Relaxed surfaces of CuAlBeHgTe4 (I-4)

Miller indices refer to the conventional cell with roughly a = 6.1 Å, c = 11.8 Å. A slab's termination, or an adsorbate's site, needn't be the most stable one. Unless it was free, the lattice is the bulk crystal's, which may come from another functional.

A (110) slab (3 Al, 3 Be, 3 Cu, 3 Hg and 12 Te atoms), relaxed in r2SCAN+rVV10 with the first 8 atoms held:
24
Lattice="7.3247 0 0 -2.2905 6.9574 0 0 0 25.2551" pbc="T T F"
Te 2.618 6.101 11.424
Cu 0 0 11.648
Al 2.517 3.479 11.648
Te 0.058 2.563 11.871
Hg 3.662 0 13.794
Te 3.827 2.807 13.831
Be -1.145 3.479 13.794
Te -1.243 5.923 13.758
Te 0.079 2.609 6.888
Te 2.431 6.162 7.38
Al 6.987 0.303 7.918
Cu 2.112 3.691 7.92
Hg -1.012 3.366 9.372
Be 1.387 6.946 9.449
Te 3.614 2.443 9.503
Te -0.955 6.207 9.58
Te 0.162 2.635 15.677
Al 7.306 0.022 15.942
Cu 2.628 3.386 16.073
Te 2.571 6.01 16.182
Be 3.354 0.322 17.513
Hg 5.702 3.618 17.563
Te -1.06 6.334 18.145
Te 3.396 2.488 18.371

A (100) slab (4 Al, 4 Be, 4 Cu, 4 Hg and 16 Te atoms), relaxed in r2SCAN+rVV10:
32
Lattice="6.0724 0 0 0 11.8684 0 0 0 26.1405" pbc="T T F"
Te 1.93 8.109 7.205
Te 4.069 10.058 7.257
Hg 1.063 1.667 8.309
Be 0.056 9.012 8.594
Al 2.91 11.792 8.892
Cu 2.646 6.525 8.978
Te 4.881 7.313 9.843
Te 1.653 4.444 10
Te 4.51 1.605 10.056
Te 1.167 10.4 10.213
Be 3.09 3.084 11.449
Hg 3.141 8.773 11.526
Cu 5.922 0.177 11.641
Al 0.158 5.874 11.586
Te 1.661 1.535 12.839
Te 4.434 4.514 12.913
Te 4.675 10.448 13.227
Te 1.375 7.469 13.301
Cu 3.187 6.111 14.5
Hg 5.967 2.839 14.615
Al 2.878 11.809 14.554
Be 6.018 9.018 14.691
Te 1.87 4.466 15.928
Te 4.598 7.539 16.084
Te 1.383 10.378 16.14
Te 4.228 1.378 16.297
Cu 0.391 0.591 17.163
Al 0.126 5.858 17.248
Be 2.98 3.078 17.546
Hg 1.973 7.601 17.831
Te 1.106 2.175 18.936
Te 5.039 4.124 18.884

A (102) slab (5 Al, 5 Be, 5 Cu, 5 Hg and 20 Te atoms), relaxed in r2SCAN+rVV10 with the first 8 atoms held:
40
Lattice="6.0724 0 0 0 16.981 0 0 0 23.0099" pbc="T T F"
Te 1.65 0.063 11.374
Be 3.036 2.074 11.523
Cu 3.036 6.319 11.523
Hg 3.036 10.564 11.523
Te 1.334 12.801 11.451
Al 3.036 14.809 11.523
Te 1.702 4.122 11.636
Te 1.386 8.29 11.632
Te 1.237 0.181 6.925
Te 1.66 4.392 6.986
Te 1.484 8.351 7.222
Te 1.147 12.558 7.205
Al 2.548 2.131 7.848
Hg 2.551 14.808 7.783
Be 2.635 6.395 7.854
Cu 2.517 10.574 7.895
Te 4.649 10.711 9.238
Be 0.015 12.71 9.313
Cu 0.166 16.932 9.272
Hg 0.023 4.251 9.362
Te 4.412 6.48 9.388
Al 0.028 8.538 9.352
Te 4.482 1.932 9.533
Te 4.753 14.803 9.489
Te 4.738 6.376 13.468
Te 4.364 2.095 13.58
Al 0.001 4.082 13.69
Be 0.001 8.403 13.672
Te 4.782 10.507 13.743
Cu 0.105 12.693 13.725
Te 4.465 14.668 13.717
Hg 0.207 16.974 13.871
Al 2.588 10.641 15.073
Hg 2.643 6.084 15.205
Be 2.648 14.768 15.248
Cu 2.482 1.883 15.267
Te 1.276 8.53 15.761
Te 1.507 12.777 15.916
Te 1.18 3.929 16.001
Te 1.66 16.68 16.197

A (101) slab (6 Al, 6 Be, 6 Cu, 6 Hg and 24 Te atoms), relaxed in r2SCAN+rVV10 with the first 22 atoms held:
48
Lattice="6.0724 0 0 0 13.3316 0 0 0 30.4777" pbc="T T F"
Te 1.386 5.803 12.011
Te 4.422 12.469 12.011
Cu 3.036 3.9 12.536
Cu 0 10.566 12.536
Te 1.702 1.853 13.342
Te 4.739 8.519 13.342
Be 0 6.541 13.887
Be 3.036 13.207 13.887
Te 4.686 4.588 14.386
Te 1.65 11.254 14.386
Al 0 2.517 15.239
Al 3.036 9.183 15.239
Te 4.37 0.59 15.81
Te 1.334 7.256 15.81
Hg 3.036 5.158 16.59
Hg 0 11.824 16.59
Te 1.386 3.037 17.417
Te 4.422 9.703 17.417
Cu 3.036 1.134 17.942
Cu 0 7.8 17.942
Te 4.739 5.753 18.748
Te 1.702 12.418 18.748
Te 1.538 4.541 7.818
Te 4.607 11.207 7.88
Te 1.704 0.639 8.802
Te 4.667 7.324 8.801
Be 2.561 2.882 9.04
Be 5.684 9.442 9.038
Cu 5.594 12.824 9.545
Al 0.081 5.361 9.723
Al 3.017 11.924 9.811
Te 4.391 3.446 10.432
Te 1.399 9.955 10.494
Hg 3.16 7.767 11.097
Hg 0.034 1.42 11.199
Be 0.038 3.83 19.323
Be 3.09 10.497 19.327
Te 4.745 1.806 19.745
Te 1.741 8.446 19.737
Al 3.074 6.315 20.726
Al 0.014 13.042 20.697
Te 4.549 10.992 21.214
Te 1.259 4.513 21.303
Hg 2.677 2.112 21.517
Hg 5.974 8.121 21.68
Cu 2.812 12.414 22.152
Te 1.018 0.439 23.016
Te 4.06 6.908 23.035
